Relaxed structures from a DFT study of the reaction Ge2H6(g) → GeH3* + GeH3* (dissociative adsorption) at the two atoms of one dimer (bare Si and bare Si) on otherwise H-covered Si0.5Ge0.5(001)-2×1

They can include metastable forms and reference structures, such as a clean host or a free molecule. Learned potentials proposed many of the starting structures, and made any amorphous part.

A slab (Ge57H52Si57), relaxed in r2SCAN+rVV10 with the first 64 atoms held:
166
Lattice="15.6879 0 0 0 15.6879 0 0 0 27.5" pbc="T T F"
H 1.961 0.828 6.032
H 5.883 0.79 6
H 9.805 0.828 6.032
H 13.727 0.79 6
H 1.961 3.094 6.032
H 5.883 3.132 6
H 9.805 3.094 6.032
H 13.727 3.132 6
H 1.961 4.75 6.032
H 5.883 4.75 6.032
H 9.805 4.712 6
H 13.727 4.712 6
H 1.961 7.016 6.032
H 5.883 7.016 6.032
H 9.805 7.054 6
H 13.727 7.054 6
H 1.961 8.634 6
H 5.883 8.634 6
H 9.805 8.634 6
H 13.727 8.672 6.032
H 13.727 10.938 6.032
H 1.961 10.976 6
H 5.883 10.976 6
H 9.805 10.976 6
H 1.961 12.594 6.032
H 5.883 12.594 6.032
H 9.805 12.556 6
H 13.727 12.594 6.032
H 1.961 14.86 6.032
H 5.883 14.86 6.032
H 9.805 14.898 6
H 13.727 14.86 6.032
Si 1.961 1.961 7
Ge 5.883 1.961 7
Si 9.805 1.961 7
Ge 13.727 1.961 7
Si 1.961 5.883 7
Si 5.883 5.883 7
Ge 9.805 5.883 7
Ge 13.727 5.883 7
Ge 1.961 9.805 7
Ge 5.883 9.805 7
Ge 9.805 9.805 7
Si 13.727 9.805 7
Si 1.961 13.727 7
Si 5.883 13.727 7
Ge 9.805 13.727 7
Si 13.727 13.727 7
Si 0 1.961 8.387
Ge 3.922 1.961 8.387
Si 7.844 1.961 8.387
Ge 11.766 1.961 8.387
Ge 0 5.883 8.387
Si 3.922 5.883 8.387
Ge 7.844 5.883 8.387
Ge 11.766 5.883 8.387
Ge 0 9.805 8.387
Si 3.922 9.805 8.387
Si 7.844 9.805 8.387
Si 11.766 9.805 8.387
Ge 0 13.727 8.387
Ge 3.922 13.727 8.387
Si 7.844 13.727 8.387
Si 11.766 13.727 8.387
Si 7.843 0.002 9.729
Si 3.943 3.948 9.733
Si 7.848 11.765 9.722
Si 11.779 11.768 9.719
Ge 3.924 0 9.813
Si 15.655 0.029 9.754
Ge 7.807 3.895 9.775
Si 11.814 3.921 9.773
Ge 15.622 3.894 9.787
Ge 3.922 7.847 9.759
Si 15.68 7.846 9.763
Ge 7.845 7.871 9.788
Ge 11.793 7.875 9.786
Ge 3.931 11.734 9.781
Si 15.669 11.762 9.767
Ge 11.798 15.657 9.802
Si 9.812 11.78 11.011
Si 1.909 0.018 11.069
Ge 1.985 3.899 11.07
Ge 9.83 3.891 11.08
Si 1.931 7.871 11.06
Si 9.819 7.886 11.101
Si 1.927 11.739 11.06
Si 9.774 15.674 11.068
Si 13.767 -0.001 11.218
Ge 5.837 3.922 11.24
Si 13.689 3.899 11.237
Ge 13.776 7.863 11.24
Ge 5.929 11.758 11.22
Ge 13.717 11.767 11.204
Ge 5.926 15.683 11.234
Ge 5.879 7.854 11.256
Si 9.788 13.714 12.347
Si 1.964 1.934 12.404
Si 9.8 1.917 12.394
Ge 1.944 5.913 12.407
Ge 9.854 5.911 12.425
Si 1.943 9.805 12.377
Si 9.843 9.853 12.354
Ge 1.941 13.719 12.378
Si 13.717 1.944 12.592
Si 13.762 13.749 12.608
Ge 5.846 1.957 12.714
Ge 5.878 5.891 12.719
Ge 13.736 5.861 12.688
Ge 5.891 9.81 12.727
Si 13.745 9.817 12.658
Ge 5.905 13.715 12.712
Ge 11.677 13.727 13.834
Si 3.747 1.936 13.927
Ge 0.075 1.983 13.881
Ge 11.674 1.972 13.884
Si 0.115 5.895 13.94
Ge 11.669 9.707 13.916
Si 0.109 9.804 13.866
Si 3.75 9.799 13.902
Si 8.04 9.857 13.881
Si 0.08 13.69 13.892
Si 3.784 13.714 13.915
Si 8.022 13.7 13.911
Ge 7.982 1.928 13.956
Ge 3.785 5.914 14.01
Ge 7.978 5.895 14.018
Ge 11.672 5.98 14.04
Si 8.934 7.917 14.885
Si 0.671 3.944 15.139
Si 0.69 7.873 15.108
Si 0.673 11.745 15.091
Ge 11.084 11.747 15.131
Ge 3.125 11.759 15.138
Si 8.641 11.77 15.12
Si 8.606 15.623 15.148
Ge 0.67 15.651 15.148
Ge 3.109 3.877 15.193
Ge 8.691 3.894 15.242
Si 11.125 3.929 15.154
Si 3.098 7.908 15.156
Ge 3.167 15.66 15.167
Ge 11.046 15.673 15.158
Si 11.234 7.894 15.497
H 6.084 9.195 16.349
H 11.659 3.833 16.546
H 0.125 3.912 16.528
H 5.689 5.469 16.535
H 0.155 7.91 16.502
H 0.137 11.729 16.484
H 8.079 11.742 16.505
H 8.069 15.597 16.541
H 3.625 3.824 16.642
H 3.58 7.974 16.571
H 8.258 8.012 16.556
H 3.655 11.737 16.582
H 11.621 11.809 16.571
H 11.615 15.639 16.586
H 0.118 15.665 16.584
H 3.7 15.664 16.609
H 8.154 3.874 16.684
Ge 6.885 8.342 17.324
Ge 5.944 6.195 17.846
H 7.372 9.179 18.501
H 4.642 6.396 18.605
H 6.943 5.429 18.699

A slab (Ge57H52Si57), relaxed in r2SCAN+rVV10 with the first 64 atoms held:
166
Lattice="15.6879 0 0 0 15.6879 0 0 0 27.5" pbc="T T F"
H 1.961 0.828 6.032
H 5.883 0.79 6
H 9.805 0.828 6.032
H 13.727 0.79 6
H 1.961 3.094 6.032
H 5.883 3.132 6
H 9.805 3.094 6.032
H 13.727 3.132 6
H 1.961 4.75 6.032
H 5.883 4.75 6.032
H 9.805 4.712 6
H 13.727 4.712 6
H 1.961 7.016 6.032
H 5.883 7.016 6.032
H 9.805 7.054 6
H 13.727 7.054 6
H 1.961 8.634 6
H 5.883 8.634 6
H 9.805 8.634 6
H 13.727 8.672 6.032
H 13.727 10.938 6.032
H 1.961 10.976 6
H 5.883 10.976 6
H 9.805 10.976 6
H 1.961 12.594 6.032
H 5.883 12.594 6.032
H 9.805 12.556 6
H 13.727 12.594 6.032
H 1.961 14.86 6.032
H 5.883 14.86 6.032
H 9.805 14.898 6
H 13.727 14.86 6.032
Si 1.961 1.961 7
Ge 5.883 1.961 7
Si 9.805 1.961 7
Ge 13.727 1.961 7
Si 1.961 5.883 7
Si 5.883 5.883 7
Ge 9.805 5.883 7
Ge 13.727 5.883 7
Ge 1.961 9.805 7
Ge 5.883 9.805 7
Ge 9.805 9.805 7
Si 13.727 9.805 7
Si 1.961 13.727 7
Si 5.883 13.727 7
Ge 9.805 13.727 7
Si 13.727 13.727 7
Si 0 1.961 8.387
Ge 3.922 1.961 8.387
Si 7.844 1.961 8.387
Ge 11.766 1.961 8.387
Ge 0 5.883 8.387
Si 3.922 5.883 8.387
Ge 7.844 5.883 8.387
Ge 11.766 5.883 8.387
Ge 0 9.805 8.387
Si 3.922 9.805 8.387
Si 7.844 9.805 8.387
Si 11.766 9.805 8.387
Ge 0 13.727 8.387
Ge 3.922 13.727 8.387
Si 7.844 13.727 8.387
Si 11.766 13.727 8.387
Si 7.842 0.001 9.728
Si 3.942 3.948 9.732
Si 7.847 11.764 9.722
Si 11.777 11.767 9.721
Ge 3.922 0 9.812
Si 15.655 0.029 9.755
Ge 7.809 3.895 9.774
Si 11.818 3.92 9.772
Ge 15.623 3.894 9.788
Ge 3.921 7.847 9.758
Si 15.679 7.845 9.764
Ge 7.847 7.871 9.788
Ge 11.794 7.875 9.788
Ge 3.928 11.734 9.78
Si 15.667 11.762 9.768
Ge 11.8 15.657 9.802
Si 9.809 11.776 11.014
Si 1.909 0.02 11.071
Ge 1.986 3.901 11.071
Ge 9.835 3.887 11.076
Si 1.93 7.873 11.059
Si 9.82 7.883 11.103
Si 1.925 11.74 11.06
Si 9.774 15.671 11.066
Si 13.768 0.001 11.22
Ge 5.837 3.921 11.236
Si 13.691 3.902 11.241
Ge 13.775 7.862 11.245
Ge 5.927 11.761 11.217
Ge 13.716 11.765 11.207
Ge 5.925 15.682 11.23
Ge 5.879 7.856 11.251
Si 9.786 13.711 12.347
Si 1.966 1.937 12.406
Si 9.801 1.914 12.389
Ge 1.947 5.916 12.408
Ge 9.865 5.904 12.421
Si 1.94 9.806 12.377
Si 9.84 9.847 12.362
Ge 1.939 13.721 12.377
Si 13.72 1.947 12.596
Si 13.762 13.749 12.609
Ge 5.843 1.956 12.707
Ge 5.877 5.891 12.709
Ge 13.739 5.861 12.699
Ge 5.882 9.813 12.72
Si 13.743 9.815 12.664
Ge 5.903 13.715 12.711
Ge 11.675 13.727 13.834
Si 3.75 1.939 13.929
Ge 7.98 1.923 13.944
Ge 0.08 1.989 13.887
Ge 11.672 1.97 13.882
Si 0.124 5.899 13.947
Ge 11.666 9.705 13.926
Si 0.11 9.804 13.87
Si 3.746 9.801 13.901
Si 8.024 9.865 13.88
Si 0.08 13.692 13.893
Si 3.782 13.716 13.913
Si 8.019 13.699 13.91
Ge 3.79 5.921 14.007
Ge 7.982 5.89 13.993
Ge 11.67 5.983 14.053
Si 8.912 7.919 14.874
Si 0.687 3.948 15.146
Si 0.704 7.876 15.115
Si 0.674 11.747 15.092
Ge 11.078 11.749 15.132
Ge 3.124 11.762 15.137
Si 8.635 11.771 15.123
Si 8.602 15.624 15.145
Ge 0.672 15.652 15.15
Ge 3.129 3.886 15.195
Ge 8.677 3.889 15.232
Si 11.116 3.923 15.156
Si 3.115 7.911 15.164
Ge 3.169 15.662 15.166
Ge 11.042 15.673 15.158
Si 11.205 7.898 15.508
H 8.032 8.225 16.421
H 11.652 3.814 16.546
H 0.139 3.916 16.534
H 0.165 7.913 16.507
H 0.137 11.732 16.485
H 8.071 11.74 16.506
H 8.064 15.601 16.537
H 3.662 3.844 16.637
H 3.617 7.976 16.57
H 3.656 11.74 16.58
H 11.617 11.82 16.571
H 11.611 15.64 16.585
H 0.122 15.665 16.585
H 3.703 15.663 16.608
H 8.108 3.86 16.665
H 6.317 6.5 16.861
Ge 7.364 7.338 17.584
H 10.041 5.502 17.654
H 6.69 8.419 18.425
Ge 9.138 6.15 18.685
H 9.912 7.138 19.541
H 8.488 5.085 19.562

A slab (Ge57H52Si57), relaxed in r2SCAN+rVV10 with the first 64 atoms held:
166
Lattice="15.6879 0 0 0 15.6879 0 0 0 27.5" pbc="T T F"
H 1.961 0.828 6.032
H 5.883 0.79 6
H 9.805 0.828 6.032
H 13.727 0.79 6
H 1.961 3.094 6.032
H 5.883 3.132 6
H 9.805 3.094 6.032
H 13.727 3.132 6
H 1.961 4.75 6.032
H 5.883 4.75 6.032
H 9.805 4.712 6
H 13.727 4.712 6
H 1.961 7.016 6.032
H 5.883 7.016 6.032
H 9.805 7.054 6
H 13.727 7.054 6
H 1.961 8.634 6
H 5.883 8.634 6
H 9.805 8.634 6
H 13.727 8.672 6.032
H 13.727 10.938 6.032
H 1.961 10.976 6
H 5.883 10.976 6
H 9.805 10.976 6
H 1.961 12.594 6.032
H 5.883 12.594 6.032
H 9.805 12.556 6
H 13.727 12.594 6.032
H 1.961 14.86 6.032
H 5.883 14.86 6.032
H 9.805 14.898 6
H 13.727 14.86 6.032
Si 1.961 1.961 7
Ge 5.883 1.961 7
Si 9.805 1.961 7
Ge 13.727 1.961 7
Si 1.961 5.883 7
Si 5.883 5.883 7
Ge 9.805 5.883 7
Ge 13.727 5.883 7
Ge 1.961 9.805 7
Ge 5.883 9.805 7
Ge 9.805 9.805 7
Si 13.727 9.805 7
Si 1.961 13.727 7
Si 5.883 13.727 7
Ge 9.805 13.727 7
Si 13.727 13.727 7
Si 0 1.961 8.387
Ge 3.922 1.961 8.387
Si 7.844 1.961 8.387
Ge 11.766 1.961 8.387
Ge 0 5.883 8.387
Si 3.922 5.883 8.387
Ge 7.844 5.883 8.387
Ge 11.766 5.883 8.387
Ge 0 9.805 8.387
Si 3.922 9.805 8.387
Si 7.844 9.805 8.387
Si 11.766 9.805 8.387
Ge 0 13.727 8.387
Ge 3.922 13.727 8.387
Si 7.844 13.727 8.387
Si 11.766 13.727 8.387
Si 7.839 0.001 9.727
Si 3.951 3.95 9.736
Si 7.843 11.765 9.72
Si 11.778 11.769 9.715
Ge 3.919 0 9.81
Si 15.652 0.029 9.758
Ge 7.814 3.897 9.779
Si 11.825 3.917 9.764
Ge 15.636 3.891 9.784
Ge 3.925 7.847 9.761
Si 15.681 7.845 9.764
Ge 7.833 7.871 9.793
Ge 11.775 7.875 9.793
Ge 3.937 11.732 9.783
Si 15.677 11.764 9.762
Ge 11.796 15.657 9.802
Si 9.81 11.784 11.003
Si 1.907 0.021 11.072
Ge 1.993 3.9 11.072
Ge 9.853 3.885 11.07
Si 1.931 7.872 11.061
Si 9.801 7.889 11.12
Si 1.931 11.74 11.06
Si 9.771 15.672 11.065
Si 13.761 0.001 11.225
Si 13.7 3.885 11.224
Ge 13.765 7.864 11.232
Ge 5.931 11.749 11.23
Ge 13.723 11.782 11.188
Ge 5.919 15.682 11.227
Ge 5.842 3.933 11.251
Ge 5.871 7.855 11.273
Si 9.778 13.713 12.343
Si 1.966 1.936 12.407
Si 9.795 1.915 12.386
Ge 1.95 5.915 12.408
Ge 9.785 5.898 12.433
Si 1.945 9.807 12.376
Si 9.775 9.867 12.362
Ge 1.939 13.721 12.377
Si 13.716 1.946 12.604
Si 13.774 9.83 12.63
Si 13.76 13.748 12.615
Ge 5.838 1.954 12.703
Ge 13.77 5.848 12.662
Ge 5.885 5.894 12.746
Ge 5.897 13.716 12.705
Ge 5.898 9.81 12.753
Ge 11.665 13.73 13.834
Si 3.748 1.942 13.932
Ge 7.971 1.928 13.937
Ge 0.079 1.987 13.888
Ge 11.66 1.959 13.886
Si 0.127 5.891 13.947
Si 0.115 9.81 13.867
Si 3.745 9.797 13.906
Si 8.03 9.789 13.948
Ge 11.692 9.846 13.861
Si 0.08 13.693 13.894
Si 3.78 13.715 13.915
Si 8.008 13.701 13.904
Ge 11.708 5.83 14.014
Ge 3.784 5.924 14.017
Ge 7.976 5.962 14.064
Si 10.731 7.858 14.714
Si 0.686 7.876 15.107
Si 0.675 11.751 15.094
Ge 3.126 11.759 15.14
Si 8.569 11.764 15.125
Si 8.585 15.627 15.137
Si 0.686 3.943 15.151
Ge 3.128 3.888 15.203
Ge 8.6 3.899 15.243
Si 11.035 3.868 15.193
Si 3.093 7.911 15.168
Ge 11.008 11.791 15.162
Ge 0.672 15.652 15.152
Ge 3.169 15.662 15.168
Ge 11.024 15.667 15.162
Si 8.532 7.943 15.355
H 0.128 3.914 16.535
H 0.135 7.914 16.494
H 0.13 11.729 16.483
H 8.048 11.786 16.524
H 8.046 15.606 16.529
H 3.656 3.843 16.646
H 11.623 3.821 16.563
H 6.034 5.98 16.556
H 3.559 7.976 16.583
H 3.65 11.743 16.584
H 11.604 11.789 16.577
H 11.598 15.635 16.587
H 0.117 15.664 16.586
H 3.699 15.662 16.61
H 8.078 3.795 16.684
H 5.93 8.207 17.632
H 9.375 5.761 17.87
Ge 6.21 6.728 17.879
H 5.15 6.198 18.848
Ge 8.406 6.443 18.826
H 8.982 7.802 19.204
H 8.31 5.591 20.093

A slab (Ge55H46Si57), relaxed in r2SCAN+rVV10 with the first 64 atoms held:
158
Lattice="15.6879 0 0 0 15.6879 0 0 0 27.5" pbc="T T F"
H 1.961 0.828 6.032
H 5.883 0.79 6
H 9.805 0.828 6.032
H 13.727 0.79 6
H 1.961 3.094 6.032
H 5.883 3.132 6
H 9.805 3.094 6.032
H 13.727 3.132 6
H 1.961 4.75 6.032
H 5.883 4.75 6.032
H 9.805 4.712 6
H 13.727 4.712 6
H 1.961 7.016 6.032
H 5.883 7.016 6.032
H 9.805 7.054 6
H 13.727 7.054 6
H 1.961 8.634 6
H 5.883 8.634 6
H 9.805 8.634 6
H 13.727 8.672 6.032
H 13.727 10.938 6.032
H 1.961 10.976 6
H 5.883 10.976 6
H 9.805 10.976 6
H 1.961 12.594 6.032
H 5.883 12.594 6.032
H 9.805 12.556 6
H 13.727 12.594 6.032
H 1.961 14.86 6.032
H 5.883 14.86 6.032
H 9.805 14.898 6
H 13.727 14.86 6.032
Si 1.961 1.961 7
Ge 5.883 1.961 7
Si 9.805 1.961 7
Ge 13.727 1.961 7
Si 1.961 5.883 7
Si 5.883 5.883 7
Ge 9.805 5.883 7
Ge 13.727 5.883 7
Ge 1.961 9.805 7
Ge 5.883 9.805 7
Ge 9.805 9.805 7
Si 13.727 9.805 7
Si 1.961 13.727 7
Si 5.883 13.727 7
Ge 9.805 13.727 7
Si 13.727 13.727 7
Si 0 1.961 8.387
Ge 3.922 1.961 8.387
Si 7.844 1.961 8.387
Ge 11.766 1.961 8.387
Ge 0 5.883 8.387
Si 3.922 5.883 8.387
Ge 7.844 5.883 8.387
Ge 11.766 5.883 8.387
Ge 0 9.805 8.387
Si 3.922 9.805 8.387
Si 7.844 9.805 8.387
Si 11.766 9.805 8.387
Ge 0 13.727 8.387
Ge 3.922 13.727 8.387
Si 7.844 13.727 8.387
Si 11.766 13.727 8.387
Si 7.839 0.001 9.727
Si 3.95 3.949 9.735
Si 7.844 11.765 9.72
Si 11.778 11.768 9.717
Ge 3.919 0 9.81
Si 15.652 0.029 9.758
Ge 7.813 3.896 9.778
Si 11.826 3.917 9.765
Ge 15.635 3.892 9.784
Ge 3.924 7.848 9.761
Si 15.681 7.846 9.763
Ge 7.832 7.872 9.792
Ge 11.776 7.875 9.792
Ge 3.937 11.732 9.784
Si 15.676 11.764 9.763
Ge 11.796 15.657 9.803
Si 9.81 11.784 11.004
Si 1.907 0.02 11.071
Ge 1.992 3.9 11.072
Ge 9.852 3.882 11.069
Si 1.93 7.873 11.06
Si 9.802 7.89 11.116
Si 1.931 11.74 11.06
Si 9.769 15.673 11.067
Si 13.762 0.001 11.224
Ge 5.842 3.93 11.248
Si 13.7 3.886 11.226
Ge 13.766 7.865 11.232
Ge 5.933 11.748 11.231
Ge 13.722 11.779 11.192
Ge 5.92 15.682 11.228
Ge 5.87 7.856 11.272
Si 9.778 13.713 12.343
Si 1.965 1.935 12.406
Si 9.793 1.915 12.391
Ge 1.947 5.915 12.406
Ge 9.785 5.898 12.424
Si 1.945 9.807 12.376
Si 9.771 9.865 12.364
Ge 1.939 13.721 12.377
Si 13.717 1.945 12.603
Si 13.772 9.826 12.636
Si 13.76 13.748 12.615
Ge 5.84 1.954 12.705
Ge 5.884 5.892 12.738
Ge 13.77 5.852 12.664
Ge 5.897 13.716 12.705
Ge 5.901 9.809 12.755
Ge 11.665 13.73 13.832
Si 3.747 1.94 13.93
Ge 7.97 1.929 13.948
Ge 0.079 1.986 13.888
Ge 11.662 1.957 13.885
Si 0.118 9.808 13.872
Si 3.747 9.798 13.903
Ge 11.687 9.841 13.867
Si 0.08 13.693 13.894
Si 3.78 13.715 13.914
Si 8.009 13.7 13.903
Ge 11.704 5.837 14.012
Si 0.128 5.894 13.951
Ge 3.783 5.923 14.008
Si 8.031 9.783 13.955
Ge 7.975 5.961 14.053
Si 10.702 7.857 14.715
Si 0.685 3.942 15.149
Si 0.698 7.876 15.114
Si 0.676 11.751 15.094
Ge 3.126 11.759 15.139
Si 8.569 11.763 15.124
Si 8.587 15.623 15.14
Ge 3.127 3.888 15.197
Ge 8.606 3.909 15.243
Si 11.039 3.871 15.186
Si 3.108 7.911 15.168
Ge 11.007 11.791 15.161
Ge 0.673 15.652 15.152
Ge 3.169 15.662 15.167
Ge 11.025 15.667 15.162
Si 8.504 7.932 15.379
H 0.129 3.914 16.534
H 0.144 7.913 16.5
H 0.132 11.731 16.484
H 8.049 11.792 16.523
H 8.049 15.598 16.533
H 3.655 3.844 16.639
H 11.625 3.828 16.557
H 3.602 7.971 16.575
H 3.651 11.744 16.583
H 11.605 11.792 16.576
H 11.602 15.633 16.587
H 0.117 15.665 16.585
H 3.7 15.663 16.609
H 8.102 3.845 16.694
